Relaxed structures from a DFT study of Cl at the asymmetric 52.2° grain boundary (3 -4 0)/(2 -11 10) (Σ75) in fcc Cu

They can include metastable forms and reference structures, such as a clean host or a free molecule. Learned potentials proposed many of the starting structures, and made any amorphous part.

A form of the boundary (Cl16Cu249), relaxed in r2SCAN:
265
Lattice="9.1162 0 0.0101 2.1037 10.5187 0.0025 -1.3179 1.7326 34.1808" pbc="T T T"
Cu 0 0 0
Cu 1.407 7.015 0
Cu 6.662 0.489 0.354
Cu 7.357 3.99 0.363
Cu 8.066 7.515 0.354
Cu 4.203 0.971 0.722
Cu 4.907 4.48 0.708
Cu 5.618 8.008 0.72
Cu 1.75 1.468 1.072
Cu 2.462 4.975 1.073
Cu 3.157 8.495 1.084
Cu 8.406 1.961 1.423
Cu 9.11 5.471 1.407
Cu 9.82 8.979 1.436
Cu 5.953 2.445 1.789
Cu 6.658 5.968 1.78
Cu 7.364 9.468 1.796
Cu 3.511 2.937 2.15
Cu 4.21 6.456 2.115
Cu 4.905 9.953 2.164
Cu 1.055 3.43 2.492
Cu 1.754 6.944 2.493
Cu 2.446 10.46 2.503
Cu 7.008 0.411 2.869
Cu 7.709 3.93 2.856
Cu 8.417 7.432 2.854
Cu 4.556 0.906 3.238
Cu 5.257 4.425 3.209
Cu 5.953 7.935 3.245
Cu 2.128 1.4 3.574
Cu 2.799 4.913 3.557
Cu 3.493 8.409 3.582
Cu 8.765 1.91 3.933
Cu 9.476 5.394 3.889
Cu 10.144 8.893 3.952
Cu 6.996 5.91 4.241
Cu 6.308 2.38 4.283
Cu 7.69 9.397 4.311
Cu 4.532 6.393 4.619
Cu 3.868 2.897 4.673
Cu 5.245 9.894 4.71
Cu 1.407 3.343 4.979
Cu 2.063 6.868 5.001
Cu 2.796 10.388 4.963
Cu 8.104 3.824 5.33
Cu 7.369 0.388 5.376
Cu 8.722 7.37 5.36
Cu 4.867 0.868 5.74
Cu 5.599 4.351 5.704
Cu 6.283 7.862 5.754
Cu 3.219 4.839 6.016
Cu 3.817 8.351 6.042
Cu 2.438 1.334 6.11
Cu 10.425 8.882 6.393
Cu 9.081 1.863 6.463
Cu 6.625 2.329 6.769
Cl 7.508 5.502 6.767
Cu 8.05 9.423 6.757
Cu 4.177 2.828 7.201
Cu 5.614 9.821 7.287
Cl 1.635 5.505 7.409
Cu 3.047 10.387 7.388
Cu 1.738 3.26 7.517
Cu 7.615 0.449 7.976
Cl 5.409 7.586 8.073
Cu 5.174 0.894 8.245
Cl 2.318 8.311 8.409
Cu 2.549 1.212 8.581
Cu 0.2 1.856 9.115
Cl 5.388 4.416 9.225
Cu 8.199 9.442 9.207
Cu 6.715 2.461 9.382
Cl 8.552 7.145 9.482
Cl 8.784 4.055 9.689
Cu 2.755 10.079 9.771
Cu 3.966 2.529 9.912
Cu 6.127 10.48 10.147
Cu 6.385 7.994 10.225
Cl 2.663 5.94 10.408
Cu 9.681 11.005 10.54
Cu 1.715 3.459 10.829
Cu 10.07 8.528 10.758
Cu 2.017 1.061 11.031
Cu 4.439 9.029 11.273
Cu 4.804 6.488 11.381
Cu 5.545 1.482 11.516
Cu 5.268 3.987 11.487
Cu 7.911 9.525 11.694
Cu 8.263 6.991 11.83
Cu -0.119 1.96 11.972
Cu 8.615 4.473 11.959
Cu 2.334 10.014 12.166
Cu 2.672 7.524 12.304
Cu 3.424 2.511 12.43
Cu 3.047 4.957 12.449
Cu 5.849 10.541 12.646
Cu 6.176 8.019 12.735
Cu 6.557 5.534 12.883
Cu 6.916 2.98 12.974
Cu 9.354 11.029 13.083
Cu 9.692 8.533 13.224
Cu 0.911 6.022 13.342
Cu 1.291 3.498 13.398
Cu 1.646 1.022 13.563
Cu 4.075 9.042 13.734
Cu 4.446 6.539 13.839
Cu 4.82 4.04 13.918
Cu 5.146 1.537 14.037
Cu 7.594 9.554 14.187
Cu 7.956 7.064 14.292
Cu 8.304 4.539 14.391
Cu 8.664 2.035 14.492
Cu 1.979 10.07 14.676
Cu 2.325 7.558 14.78
Cu 2.679 5.057 14.881
Cu 3.048 2.562 14.973
Cu 5.492 10.58 15.133
Cu 5.847 8.087 15.255
Cu 6.21 5.585 15.386
Cu 6.557 3.073 15.477
Cu 8.996 11.093 15.598
Cu 9.351 8.6 15.741
Cu 0.583 6.087 15.847
Cu 0.941 3.578 15.934
Cu 1.29 1.09 16.074
Cu 3.737 9.105 16.217
Cu 4.094 6.604 16.311
Cu 4.447 4.105 16.417
Cu 4.797 1.604 16.546
Cu 7.246 9.625 16.695
Cu 7.601 7.13 16.798
Cu 7.96 4.618 16.901
Cu 8.305 2.11 17.007
Cu 1.635 10.142 17.175
Cu 1.98 7.634 17.281
Cu 2.339 5.122 17.385
Cu 2.694 2.626 17.487
Cu 5.143 10.648 17.637
Cu 5.493 8.147 17.765
Cu 5.845 5.647 17.871
Cu 6.203 3.146 17.966
Cu 8.649 11.162 18.108
Cu 8.999 8.674 18.249
Cu 9.357 6.165 18.335
Cu 0.589 3.651 18.441
Cu 0.944 1.159 18.584
Cu 3.383 9.179 18.705
Cu 3.73 6.667 18.796
Cu 4.093 4.165 18.927
Cu 4.447 1.672 19.05
Cu 6.891 9.69 19.209
Cu 7.261 7.195 19.301
Cu 7.614 4.694 19.402
Cu 7.961 2.182 19.506
Cu 1.276 10.217 19.69
Cu 1.636 7.713 19.791
Cu 1.984 5.187 19.891
Cu 2.346 2.698 19.995
Cu 4.793 10.714 20.145
Cu 5.494 5.713 20.343
Cu 5.12 8.212 20.264
Cu 5.864 3.209 20.448
Cu 8.294 11.23 20.619
Cu 9.028 6.23 20.84
Cu 8.649 8.754 20.784
Cu 0.247 3.719 20.959
Cu 0.585 1.223 21.099
Cu 3.023 9.272 21.209
Cu 3.383 6.718 21.299
Cu 3.764 4.233 21.447
Cu 4.091 1.711 21.536
Cu 6.892 7.294 21.734
Cu 6.516 9.741 21.752
Cu 7.268 4.727 21.878
Cu 7.605 2.237 22.016
Cu 1.324 7.779 22.223
Cu 10.058 10.291 22.211
Cu 1.677 5.261 22.352
Cu 2.029 2.727 22.489
Cu 4.672 8.265 22.695
Cu 4.394 10.77 22.666
Cu 5.136 5.763 22.801
Cu 5.501 3.223 22.909
Cu 7.923 11.19 23.151
Cu -0.131 3.723 23.424
Cu 8.224 8.793 23.353
Cu 0.259 1.247 23.642
Cl 7.277 6.312 23.774
Cu 3.813 1.771 24.035
Cu 3.555 4.258 23.958
Cu 5.973 9.722 24.27
Cu 7.185 2.173 24.411
Cl 1.156 8.197 24.493
Cl 1.388 5.106 24.701
Cu 3.224 9.791 24.8
Cu 1.74 2.81 24.975
Cl 4.551 7.836 24.957
Cu 9.74 10.395 25.067
Cu 7.391 11.04 25.601
Cl 7.622 3.941 25.773
Cu 4.765 11.358 25.937
Cl 4.531 4.665 26.109
Cu 2.325 11.803 26.206
Cu 8.201 8.992 26.665
Cu 6.893 1.865 26.795
Cl 8.304 6.747 26.774
Cu 4.326 2.431 26.895
Cu 5.763 9.423 26.981
Cu 1.89 2.829 27.426
Cl 2.432 6.75 27.415
Cu 3.315 9.923 27.414
Cu 0.859 10.389 27.719
Cu -0.485 3.37 27.79
Cu 6.123 3.901 28.141
Cu 7.502 10.918 28.073
Cu 6.72 7.413 28.166
Cu 3.657 4.389 28.428
Cu 5.073 11.384 28.442
Cu 4.34 7.9 28.478
Cu 1.218 4.881 28.823
Cu 2.57 11.863 28.806
Cu 1.835 8.428 28.852
Cu 7.143 1.864 29.219
Cu 7.877 5.383 29.181
Cu 8.533 8.908 29.203
Cu 4.694 2.358 29.472
Cu 6.072 9.355 29.509
Cu 5.407 5.859 29.563
Cu 2.25 2.855 29.871
Cu 2.944 6.342 29.942
Cu 3.632 9.871 29.9
Cu -0.205 3.359 30.23
Cu 1.175 10.342 30.25
Cu 0.464 6.857 30.293
Cu 6.447 3.843 30.601
Cu 7.141 7.339 30.626
Cu 7.812 10.851 30.608
Cu 3.987 4.316 30.937
Cu 5.384 11.346 30.944
Cu 4.683 7.827 30.973
Cu 1.523 4.82 31.329
Cu 2.23 8.322 31.327
Cu 2.931 11.841 31.313
Cu 7.494 1.791 31.679
Cu 8.186 5.307 31.69
Cu 8.885 8.822 31.69
Cu 5.035 2.299 32.018
Cu 6.429 9.314 32.032
Cu 5.73 5.796 32.067
Cu 2.576 2.784 32.386
Cu 3.281 6.284 32.402
Cu 3.987 9.807 32.393
Cu 0.12 3.273 32.746
Cu 0.83 6.781 32.775
Cu 1.534 10.291 32.759
Cu 6.783 3.757 33.099
Cu 7.478 7.277 33.11
Cu 8.189 10.784 33.11
Cu 4.322 4.244 33.462
Cu 5.033 7.772 33.474
Cu 5.737 11.281 33.46
Cu 1.874 4.737 33.828
Cu 2.583 8.262 33.819
Cu 3.278 11.763 33.828
Cu -0.583 5.237 34.172
